Relaxed surfaces of Sn2Nb2O7 (C2/c)

Miller indices refer to the conventional cell with roughly a = 22.9 Å, b = 4.9 Å, c = 5.5 Å, beta = 101.8°. A slab's termination, or an adsorbate's site, needn't be the most stable one. Unless it was free, the lattice is the bulk crystal's, which may come from another functional.

A (31-1) slab with Nb2O4 beyond the crystal's formula (Nb26O88Sn24, net moment 1.7 μB), relaxed in r2SCAN+rVV10:
138
Lattice="7.3657 0 0 1.3911 23.7144 0 0 0 29.0123" pbc="T T F"
O 2.011 6.811 7.435
O 1.212 9.477 8.075
Nb 1.774 7.85 8.778
Sn 2.542 21.692 8.97
Sn 7.633 10.962 9.148
O 2.835 5.118 9.606
O 3.498 17.084 9.585
Sn 3.314 13.439 9.75
Sn 2.82 1.507 9.771
O 6.335 4.754 9.911
O 3.371 8.054 9.862
O 6.949 16.646 9.931
O 3.889 20.341 9.937
O 3.025 23.497 9.932
O 1.237 2.925 10.047
O 1.891 11.95 10.045
O 1.844 14.933 9.992
O 0.615 6.898 10.076
Nb 0.963 4.727 10.277
Nb 1.639 16.741 10.315
O 1.153 18.74 10.27
Nb 4.511 4.891 10.482
Nb 5.152 16.787 10.492
O 0.798 9.61 10.76
O 1.526 21.513 10.802
O 4.219 3.341 11.35
O 5.657 8.476 11.337
O 4.805 15.222 11.331
O 6.3 20.386 11.334
Nb 8.109 19.984 11.594
Nb 7.498 8.163 11.719
Nb 3.785 8.282 11.696
Nb 4.359 20.195 11.681
O 4.454 6.176 11.794
O 5.098 18.113 11.79
O 2.988 1.014 11.896
O 3.672 12.846 11.9
O 1.26 4.894 12.036
O 3.491 10.106 11.959
Sn 2.508 23.356 11.978
Sn 1.899 11.526 12.106
O 1.978 16.765 12.085
O 4.135 21.98 12.188
Sn 5.42 11.54 12.292
Sn 6.093 23.367 12.319
O 2.015 7.525 12.416
O 2.689 19.416 12.452
O 6.891 6.633 13.051
O 7.587 18.546 13.068
Sn 3.463 2.693 13.25
Sn 4.165 14.573 13.254
Sn 7.044 2.804 13.378
O 7.437 9.272 13.364
Sn 7.751 14.69 13.396
O 8.135 21.151 13.351
O 5.179 1.459 13.577
O 5.44 4.165 13.629
O 5.887 13.326 13.559
O 6.13 16.056 13.569
O 4.455 8.049 13.746
O 5.162 19.927 13.815
Nb 5.201 6.001 13.9
Nb 1.446 6.076 13.861
Nb 5.876 17.901 13.854
Nb 2.125 17.961 13.873
O 3.239 5.658 14.089
O 3.911 17.542 14.13
O 4.988 10.897 14.295
O 5.688 22.775 14.35
O 0.656 4.55 14.662
O 1.356 16.428 14.718
O 2.433 9.783 14.882
O 3.105 21.667 14.923
Nb 4.219 9.365 15.14
Nb 8.509 21.324 15.112
O 1.183 7.399 15.198
Nb 7.834 9.424 15.158
Nb 4.898 21.25 15.151
O 1.889 19.276 15.267
O 7.139 2.152 15.435
O 7.58 11.269 15.443
O 8.27 23.16 15.384
O 7.823 13.999 15.453
Sn 5.275 0.807 15.634
Sn 5.959 12.636 15.616
O 6.272 18.053 15.648
O 5.574 6.175 15.661
Sn 1.49 0.918 15.762
Sn 2.179 12.753 15.758
O 6.123 8.779 15.945
O 6.819 20.692 15.962
O 3.655 7.909 16.56
O 4.329 19.8 16.597
Sn 0.252 3.958 16.693
Sn 8.289 15.785 16.72
O 2.209 5.346 16.824
O 4.366 10.561 16.927
Sn 4.445 15.799 16.907
Sn 3.836 3.97 17.034
O 5.084 22.431 16.977
O 1.965 2.597 17.116
O 2.672 14.479 17.113
O 2.853 17.219 17.053
O 1.246 9.212 17.222
O 1.89 21.149 17.219
Nb 1.985 7.13 17.332
Nb 2.559 19.043 17.316
Nb 6.212 19.163 17.293
Nb 5.601 7.342 17.418
O 0.734 0.27 17.663
O 7.41 6.939 17.678
O 1.539 12.103 17.682
O 8.053 18.849 17.676
O 4.818 5.812 18.21
O 5.546 17.716 18.252
Nb 1.192 10.538 18.521
Nb 1.833 22.434 18.531
O 5.191 8.585 18.743
Nb 4.705 10.584 18.697
Nb 5.381 22.598 18.735
O 5.729 20.427 18.937
O 3.716 0.685 18.965
O 4.5 12.392 19.02
O 4.454 15.376 18.968
O 3.319 3.828 19.08
O 2.455 6.985 19.075
O 6.761 10.679 19.081
O 2.973 19.271 19.15
O 7.375 22.571 19.101
Sn 2.133 2.104 19.241
Sn 3.03 13.887 19.263
O 2.846 10.241 19.427
O 3.509 22.207 19.407
Sn 6.077 16.364 19.864
Sn 3.802 5.633 20.042
Nb 4.57 19.475 20.234
O 5.132 17.848 20.937
O 4.333 20.514 21.577

A (31-1) slab with Sn2O2 beyond the crystal's formula (Nb24O86Sn26), relaxed in r2SCAN+rVV10:
136
Lattice="11.8776 0 0 -0.8627 14.706 0 0 0 26.693" pbc="T T F"
O 0.599 11.548 7.345
Sn 11.208 10.001 7.601
Sn 10.947 2.034 7.804
O 6.339 0.884 8.421
O 5.834 8.233 8.386
Sn 2.737 0.685 8.634
O 8.826 7.895 8.738
O 3.62 9.865 8.722
O 5.206 12.13 8.74
O 9.657 0.613 8.769
O 0.899 1.703 8.784
O 5.637 4.755 8.792
Sn 2.428 8.062 8.77
Sn 1.964 11.551 8.792
O 4.052 2.353 8.902
O 7.835 3.308 9.116
O 0.932 9.57 9.078
Nb 5.542 10.065 9.106
O 7.397 10.696 9.092
Nb 5.857 2.689 9.172
Nb 5.744 6.554 9.329
Nb 5.328 13.918 9.341
O 10.265 10.493 9.509
O 10.661 3.036 9.63
O 9.423 5.559 10.155
O 4.172 6.867 10.198
O 8.999 12.935 10.192
O 3.786 14.186 10.23
Nb 9.092 3.755 10.41
Nb 9.053 7.512 10.398
Nb 8.762 11.081 10.378
Nb 9.538 0.148 10.514
O 7.05 6.635 10.615
O 6.659 14.004 10.621
O 2.196 0.42 10.755
Sn 0.691 2.201 10.825
O 10.918 7.818 10.774
O 5.964 2.337 10.93
O 1.779 7.786 10.864
O 5.517 9.697 10.85
O 11.312 0.478 11.034
Sn 0.495 5.963 11.125
Sn 0.321 9.425 11.125
O 8.233 9.193 11.243
Sn 0.076 13.352 11.183
O 8.651 1.778 11.271
O 7.646 4.2 11.917
O 7.199 11.561 11.904
Sn 3.898 0.066 12.125
Sn 3.814 3.824 12.229
O 10.293 3.776 12.189
Sn 3.538 7.335 12.204
Sn 3.389 11.19 12.221
O 9.847 11.152 12.18
O 5.087 5.522 12.418
O 2.352 5.571 12.417
O 4.661 12.864 12.426
O 1.913 12.965 12.435
O 8.866 6.704 12.64
Nb 7.195 2.234 12.723
Nb 6.935 5.846 12.744
Nb 6.776 9.609 12.681
Nb 6.493 13.17 12.739
O 8.446 14.054 12.651
O 6.434 7.802 12.895
O 6.871 0.433 12.967
O -0.155 6.322 13.135
O -0.566 13.661 13.227
O 5.188 10.314 13.466
O 5.639 2.947 13.558
O 10.492 8.835 13.726
O 10.928 1.467 13.798
Nb 10.427 3.423 13.949
Nb 10.167 7.034 13.97
O 8.053 9.921 14.042
Nb 10.006 10.804 13.954
Nb 9.723 14.365 14.012
O 8.496 2.564 14.053
O 0.397 3.746 14.275
O 3.133 3.698 14.276
O 2.709 11.009 14.258
O -0.04 11.111 14.267
Sn 1.947 1.934 14.489
Sn 1.671 5.445 14.464
O 7.069 5.493 14.504
Sn 1.232 12.785 14.472
O 6.653 12.823 14.513
Sn 1.587 9.202 14.568
O 9.716 5.069 14.776
O 9.3 12.413 14.789
O 8.711 7.491 15.422
O 9.129 0.076 15.45
Sn 4.545 10.623 15.51
Sn 4.989 3.305 15.568
Sn 4.301 14.549 15.568
O 6.05 8.79 15.659
O 3.705 1.483 15.829
O 11.398 6.932 15.763
O 10.983 14.278 15.843
O 6.444 1.451 15.919
Sn 4.794 7.068 15.868
O 3.289 8.849 15.938
O 10.312 2.633 16.078
O 9.841 9.971 16.072
Nb 7.825 9.121 16.179
Nb 8.309 1.757 16.295
Nb 8.27 5.514 16.284
Nb 7.737 12.894 16.315
O 1.312 2.402 16.495
O 7.939 3.71 16.538
O 0.836 9.789 16.463
O 7.5 11.04 16.501
O 6.701 6.233 17.063
O 6.235 13.482 17.184
Nb 11.619 2.715 17.364
Nb 11.172 10.056 17.352
Nb -0.373 6.579 17.521
O 9.527 5.96 17.577
O 9.103 13.278 17.601
Nb 10.957 13.909 17.587
O 3.69 14.405 17.615
O 1.433 6.916 17.791
Sn 3.056 1.207 17.923
O -0.152 4.514 17.901
O 4.586 7.566 17.909
O 7.705 8.655 17.924
Sn 2.658 12.423 17.901
O 8.536 1.374 17.955
O -0.584 11.845 17.953
O 1.002 14.11 17.971
Sn 2.748 8.583 18.059
O 11.528 1.036 18.307
O 11.023 8.385 18.272
Sn 6.415 7.235 18.889
Sn 5.292 13.973 19.092
O 4.023 12.426 19.348
